Relaxed structures: Pnna SnWO4(010) on P3121 Se(10-10)

3 cells of SnWO4(010) on 4 of Se(10-10), with [001] along [0001]; the film is strained by +3.3% and +1.0% in the plane and −1.1% along its normal. The learned potential PET-MAD placed the film on the substrate, for up to three pairs of terminations. DFT then relaxed up to 6 Å on each side of the interface, with the rest of the substrate held and the rest of the film rigid, and the same atoms of each slab alone.

The interface (96 O, 72 Se, 24 Sn and 24 W atoms), relaxed in r2SCAN+rVV10:
216
Lattice="0 5.0312 0 -17.2478 0 0 0 0 60.48" pbc="T T F"
Se -14.646 4.926 7.749
Se -10.334 4.926 7.749
Se -6.022 4.926 7.749
Se -1.71 4.926 7.749
Se -16.063 1.598 8.528
Se -11.751 1.598 8.528
Se -7.439 1.598 8.528
Se -3.127 1.598 8.528
Se -14.628 3.26 9.444
Se -10.316 3.26 9.444
Se -6.005 3.26 9.444
Se -1.692 3.26 9.444
Se -16.792 5.018 11.628
Se -12.48 5.018 11.628
Se -8.168 5.018 11.628
Se -3.856 5.018 11.628
Se -13.918 1.677 12.473
Se -9.606 1.677 12.473
Se -5.294 1.677 12.473
Se -0.982 1.677 12.473
Se -16.757 3.354 13.324
Se -12.445 3.354 13.324
Se -8.133 3.354 13.324
Se -3.821 3.354 13.324
Se -14.601 0 15.356
Se -10.289 0 15.356
Se -5.977 0 15.356
Se -1.665 0 15.356
Se -16.074 1.677 16.207
Se -11.762 1.677 16.207
Se -7.45 1.677 16.207
Se -3.138 1.677 16.207
Se -14.601 3.354 17.058
Se -10.289 3.354 17.058
Se -5.977 3.354 17.058
Se -1.665 3.354 17.058
Se -16.757 0 19.091
Se -12.445 0 19.091
Se -8.133 0 19.091
Se -3.821 0 19.091
Se -13.918 1.677 19.941
Se -9.606 1.677 19.941
Se -5.294 1.677 19.941
Se -0.982 1.677 19.941
Se -16.757 3.354 20.792
Se -12.445 3.354 20.792
Se -8.133 3.354 20.792
Se -3.821 3.354 20.792
Se -14.601 0 22.825
Se -10.289 0 22.825
Se -5.977 0 22.825
Se -1.665 0 22.825
Se -3.171 1.686 23.609
Se -16.022 1.683 23.744
Se -11.719 1.684 23.739
Se -7.457 1.661 23.704
Se -14.508 3.353 24.524
Se -10.254 3.376 24.539
Se -6.015 3.365 24.535
Se -1.706 3.351 24.51
Se -3.853 0.123 26.425
Se -16.689 4.885 26.519
Se -12.434 0.01 26.851
Se -7.975 0.15 27.09
Se -1.009 1.523 27.179
Se -13.983 1.683 27.536
Se -5.113 1.858 27.503
Se -9.395 1.905 27.831
Se -3.477 3.488 28.07
Se -17.011 3.253 28.235
Se -12.668 3.396 28.558
Se -7.967 3.551 28.819
Sn -5.179 0.447 30.547
Sn -10.784 0.504 30.482
Sn -16.393 0.577 30.463
O -3.277 1.073 31.233
O -8.944 1.126 31.27
O -14.609 1.198 31.308
O -11.598 2.234 31.328
O -0.083 2.234 31.287
O -5.886 2.26 31.325
O -1.623 4.241 32.326
O -13.137 4.203 32.382
O -7.403 4.212 32.381
O -16.158 4.484 32.351
O -10.43 4.474 32.406
O -4.706 4.457 32.45
W -14.178 0.489 32.941
W -8.47 0.481 32.927
W -2.716 0.488 32.882
W -17.139 3.015 32.949
W -11.382 2.994 32.989
W -5.655 2.974 33.002
O -1.486 1.711 33.409
O -12.924 1.655 33.514
O -7.221 1.664 33.491
O -15.806 1.999 33.524
O -10.037 1.988 33.545
O -4.306 1.963 33.537
O -3.193 4.773 34.548
O -0.367 3.766 34.629
O -14.734 4.78 34.578
O -8.987 4.769 34.576
O -6.136 3.742 34.682
O -11.871 3.755 34.663
Sn -16.719 0.312 35.804
Sn -10.969 0.312 35.804
Sn -5.22 0.312 35.804
Sn -13.84 3.198 35.813
Sn -8.091 3.198 35.813
Sn -2.342 3.198 35.813
O -15.838 3.755 37.008
O -10.089 3.755 37.008
O -4.339 3.755 37.008
O -12.976 4.788 37.006
O -7.227 4.788 37.006
O -1.478 4.788 37.006
O -11.66 1.783 38.131
O -5.911 1.783 38.131
O -0.162 1.783 38.131
O -14.533 1.766 38.16
O -8.784 1.766 38.16
O -3.034 1.766 38.16
W -13.381 0.492 38.696
W -7.632 0.492 38.696
W -1.883 0.492 38.696
W -16.256 3.007 38.692
W -10.507 3.007 38.692
W -4.757 3.007 38.692
O -11.66 4.28 39.226
O -5.911 4.28 39.226
O -0.162 4.28 39.226
O -14.538 4.3 39.254
O -8.789 4.3 39.254
O -3.039 4.3 39.254
O -12.961 1.241 40.377
O -7.212 1.241 40.377
O -1.462 1.241 40.377
O -15.85 2.273 40.38
O -10.101 2.273 40.38
O -4.352 2.273 40.38
Sn -16.715 0.678 41.575
Sn -10.966 0.678 41.575
Sn -5.216 0.678 41.575
Sn -13.839 2.831 41.586
Sn -8.089 2.831 41.586
Sn -2.34 2.831 41.586
O -14.71 1.233 42.777
O -8.96 1.233 42.777
O -3.211 1.233 42.777
O -11.845 2.27 42.778
O -6.096 2.27 42.778
O -0.347 2.27 42.778
O -16.024 4.243 43.905
O -10.274 4.243 43.905
O -4.525 4.243 43.905
O -13.15 4.261 43.929
O -7.4 4.261 43.929
O -1.651 4.261 43.929
W -14.302 0.502 44.465
W -8.552 0.502 44.465
W -2.803 0.502 44.465
W -17.177 3.017 44.465
W -11.428 3.017 44.465
W -5.678 3.017 44.465
O -16.019 1.748 44.998
O -13.143 1.724 45.024
O -10.27 1.748 44.998
O -7.394 1.724 45.024
O -4.521 1.748 44.998
O -1.645 1.724 45.024
O -14.719 4.789 46.15
O -8.97 4.789 46.15
O -3.22 4.789 46.15
O -11.838 3.748 46.152
O -6.089 3.748 46.152
O -0.34 3.748 46.152
Sn -16.719 0.312 47.348
Sn -10.969 0.312 47.348
Sn -5.22 0.312 47.348
Sn -13.84 3.198 47.357
Sn -8.091 3.198 47.357
Sn -2.342 3.198 47.357
O -12.945 4.788 48.503
O -7.196 4.788 48.503
O -1.446 4.788 48.503
O -15.823 3.768 48.583
O -10.074 3.768 48.583
O -4.324 3.768 48.583
O -14.773 1.517 49.61
O -9.024 1.517 49.61
O -3.274 1.517 49.61
O -11.874 1.86 49.656
O -6.125 1.86 49.656
O -0.375 1.86 49.656
W -13.432 0.515 50.185
W -7.683 0.515 50.185
W -1.934 0.515 50.185
W -16.38 3.029 50.225
W -10.631 3.029 50.225
W -4.881 3.029 50.225
O -14.364 4.074 50.805
O -8.615 4.074 50.805
O -2.865 4.074 50.805
O -11.658 4.359 50.767
O -5.909 4.359 50.767
O -0.16 4.359 50.767
O -13.209 1.32 51.82
O -7.46 1.32 51.82
O -1.711 1.32 51.82
O -15.908 2.365 51.864
O -10.159 2.365 51.864
O -4.41 2.365 51.864
Sn -14.088 2.989 52.701
Sn -8.339 2.989 52.701
Sn -2.59 2.989 52.701

The strained slab of Pnna SnWO4(010) alone (96 O, 24 Sn and 24 W atoms), relaxed in r2SCAN+rVV10:
144
Lattice="0 5.0312 0 -17.2478 0 0 0 0 35.84" pbc="T T F"
Sn -16.467 0.515 6.824
Sn -10.718 0.515 6.823
Sn -4.968 0.515 6.824
O -14.651 1.148 7.631
O -8.902 1.148 7.631
O -3.153 1.148 7.631
O -11.585 2.2 7.672
O -5.836 2.199 7.673
O -0.086 2.199 7.673
O -13.122 4.203 8.708
O -7.373 4.203 8.708
O -1.624 4.203 8.708
O -16.175 4.473 8.707
O -10.426 4.473 8.707
O -4.677 4.473 8.707
W -14.166 0.486 9.268
W -8.417 0.486 9.268
W -2.667 0.486 9.268
W -17.114 2.991 9.319
W -11.364 2.991 9.318
W -5.615 2.991 9.319
O -12.916 1.659 9.837
O -7.167 1.659 9.837
O -1.417 1.659 9.837
O -15.761 2.001 9.883
O -10.012 2.001 9.883
O -4.263 2.001 9.883
O -14.715 4.772 10.903
O -8.966 4.771 10.903
O -3.216 4.771 10.903
O -11.851 3.756 10.992
O -6.102 3.756 10.992
O -0.353 3.756 10.992
Sn -16.706 0.313 12.144
Sn -10.957 0.313 12.144
Sn -5.208 0.313 12.144
Sn -13.828 3.199 12.153
Sn -8.079 3.199 12.153
Sn -2.329 3.199 12.153
O -15.826 3.756 13.349
O -10.076 3.756 13.349
O -4.327 3.756 13.349
O -12.964 4.789 13.347
O -7.215 4.789 13.347
O -1.465 4.789 13.347
O -14.52 1.767 14.501
O -11.648 1.784 14.472
O -8.771 1.767 14.501
O -5.899 1.784 14.472
O -3.022 1.767 14.501
O -0.149 1.784 14.472
W -13.369 0.492 15.037
W -7.62 0.492 15.037
W -1.87 0.492 15.037
W -16.243 3.008 15.033
W -10.494 3.008 15.033
W -4.745 3.008 15.033
O -14.525 4.301 15.595
O -11.648 4.281 15.566
O -8.776 4.301 15.595
O -5.899 4.281 15.566
O -3.027 4.301 15.595
O -0.149 4.281 15.566
O -12.949 1.242 16.718
O -7.199 1.242 16.718
O -1.45 1.242 16.718
O -15.838 2.274 16.72
O -10.089 2.274 16.72
O -4.339 2.274 16.72
Sn -16.703 0.679 17.916
Sn -10.953 0.679 17.916
Sn -5.204 0.679 17.916
Sn -13.826 2.832 17.927
Sn -8.077 2.832 17.927
Sn -2.328 2.832 17.927
O -14.697 1.234 19.117
O -8.948 1.234 19.117
O -3.199 1.234 19.117
O -11.833 2.271 19.119
O -6.084 2.271 19.119
O -0.335 2.271 19.119
O -16.011 4.244 20.246
O -10.262 4.244 20.246
O -4.513 4.244 20.246
O -13.137 4.261 20.27
O -7.388 4.261 20.27
O -1.639 4.261 20.27
W -14.289 0.503 20.806
W -8.54 0.503 20.806
W -2.791 0.503 20.806
W -17.165 3.017 20.805
W -11.415 3.017 20.805
W -5.666 3.017 20.805
O -16.007 1.749 21.338
O -10.258 1.749 21.338
O -4.508 1.749 21.338
O -13.131 1.725 21.365
O -7.381 1.725 21.365
O -1.632 1.725 21.365
O -11.826 3.749 22.492
O -6.077 3.749 22.492
O -0.328 3.749 22.492
O -14.707 4.789 22.49
O -8.957 4.789 22.49
O -3.208 4.789 22.49
Sn -16.706 0.313 23.689
Sn -10.957 0.313 23.689
Sn -5.208 0.313 23.689
Sn -13.828 3.199 23.698
Sn -8.079 3.199 23.698
Sn -2.329 3.199 23.698
O -12.933 4.789 24.844
O -7.183 4.789 24.844
O -1.434 4.789 24.844
O -15.811 3.768 24.924
O -10.062 3.768 24.924
O -4.312 3.768 24.924
O -14.761 1.518 25.951
O -9.011 1.518 25.951
O -3.262 1.518 25.951
O -11.861 1.861 25.996
O -6.112 1.861 25.996
O -0.363 1.861 25.996
W -13.42 0.516 26.526
W -7.671 0.516 26.526
W -1.922 0.516 26.526
W -16.368 3.03 26.566
W -10.618 3.03 26.566
W -4.869 3.03 26.566
O -14.352 4.075 27.146
O -8.602 4.075 27.146
O -2.853 4.075 27.146
O -11.646 4.359 27.108
O -5.897 4.359 27.108
O -0.147 4.359 27.108
O -13.197 1.321 28.161
O -7.448 1.321 28.161
O -1.698 1.321 28.161
O -15.896 2.366 28.204
O -10.146 2.366 28.204
O -4.397 2.366 28.204
Sn -14.076 2.989 29.042
Sn -8.327 2.989 29.042
Sn -2.578 2.989 29.042
